Relaxed crystal structures

SrGeTe2 (R-3m), relaxed in r2SCAN+rVV10:
{"group": "R-3m", "cell": {"a": 4.454, "c": 22.234}, "sites": [["Sr", "3a", 0, 0, 0], ["Ge", "3b", 0, 0, 0.5], ["Te", "6c", 0, 0, 0.2405]]}

SrGeTe2 (P4/mmm), relaxed in r2SCAN+rVV10:
{"group": "P4/mmm", "cell": {"a": 4.499, "c": 6.389}, "sites": [["Sr", "1a", 0, 0, 0], ["Ge", "1d", 0.5, 0.5, 0.5], ["Te", "1c", 0.5, 0.5, 0], ["Te", "1b", 0, 0, 0.5]]}

Al4Ge3SiTe4 (R-3m), relaxed in r2SCAN+rVV10:
{"group": "R-3m", "cell": {"a": 8.082, "c": 35.548}, "sites": [["Al", "6c", 0, 0, 0.413], ["Al", "18h", 0.4991, 0.5009, 0.4135], ["Si", "6c", 0, 0, 0.3446], ["Ge", "18h", 0.4978, 0.5022, 0.3446], ["Te", "6c", 0, 0, 0.1152], ["Te", "18h", 0.4995, 0.5005, 0.1159]]}

AlGeTe (P3m1), relaxed in r2SCAN+rVV10:
{"group": "P3m1", "cell": {"a": 4.047, "c": 11.87}, "sites": [["Ge", "1b", "1/3", "2/3", 0.035], ["Al", "1b", "1/3", "2/3", 0.2414], ["Te", "1a", 0, 0, 0.3482], ["Ge", "1c", "2/3", "1/3", 0.9651], ["Al", "1c", "2/3", "1/3", 0.7575], ["Te", "1b", "1/3", "2/3", 0.6503]]}

Al2GeTe2 (P-3m1), relaxed in r2SCAN+rVV10:
{"group": "P-3m1", "cell": {"a": 4.071, "c": 20.479}, "sites": [["Ge", "2d", "1/3", "2/3", 0.0199], ["Al", "2d", "1/3", "2/3", 0.1396], ["Te", "2c", 0, 0, 0.2009], ["Te", "2d", "1/3", "2/3", 0.3758], ["Al", "2c", 0, 0, 0.4378]]}

Ba7Ge4Te5 (Pm), relaxed in r2SCAN:
{"group": "Pm", "cell": {"a": 6.995, "b": 6.933, "c": 13.491, "beta": 95.87}, "sites": [["Ba", "1a", 0, 0, 0], ["Ba", "1a", 0.0553, 0, 0.5218], ["Ba", "1a", 0.4295, 0, 0.7549], ["Ba", "1a", 0.5386, 0, 0.2658], ["Ba", "1b", 0.054, 0.5, 0.2773], ["Ba", "1b", 0.4897, 0.5, 0.0051], ["Ba", "1b", 0.6303, 0.5, 0.5503], ["Ge", "1b", 0.1321, 0.5, 0.57], ["Ge", "1b", 0.3336, 0.5, 0.7401], ["Ge", "2c", 0.0152, 0.3188, 0.7224], ["Te", "1a", 0.0381, 0, 0.2644], ["Te", "1a", 0.5033, 0, 0.0049], ["Te", "1a", 0.5613, 0, 0.5197], ["Te", "1b", 0.5548, 0.5, 0.2785], ["Te", "1b", 0.9952, 0.5, 0.0252]]}

Mg3Ge2Te2 (P-3m1), relaxed in r2SCAN+rVV10:
{"group": "P-3m1", "cell": {"a": 4.121, "c": 12.793}, "sites": [["Ge", "2d", "1/3", "2/3", 0.0328], ["Mg", "2d", "1/3", "2/3", 0.2343], ["Te", "2d", "1/3", "2/3", 0.6358], ["Mg", "1b", 0, 0, 0.5]]}

Al2GeTe2 (P3m1), relaxed in r2SCAN+rVV10:
{"group": "P3m1", "cell": {"a": 4.059, "c": 20.575}, "sites": [["Ge", "1b", "1/3", "2/3", 0.0202], ["Al", "1b", "1/3", "2/3", 0.1393], ["Te", "1a", 0, 0, 0.2005], ["Te", "1c", "2/3", "1/3", 0.3752], ["Al", "1a", 0, 0, 0.4373], ["Al", "1a", 0, 0, 0.5619], ["Te", "1c", "2/3", "1/3", 0.6239], ["Te", "1b", "1/3", "2/3", 0.7987], ["Al", "1c", "2/3", "1/3", 0.8603], ["Ge", "1c", "2/3", "1/3", 0.9801]]}

Al2GeTe2 (P21/m), relaxed in r2SCAN+rVV10:
{"group": "P2_1/m", "cell": {"a": 7.031, "b": 4.05, "c": 10.748, "beta": 91.09}, "sites": [["Ge", "2e", 0.106, 0.25, 0.004], ["Al", "2e", 0.2368, 0.25, 0.2175], ["Al", "2e", 0.2263, 0.25, 0.7926], ["Te", "2e", 0.5902, 0.25, 0.3101], ["Te", "2e", 0.906, 0.25, 0.652]]}
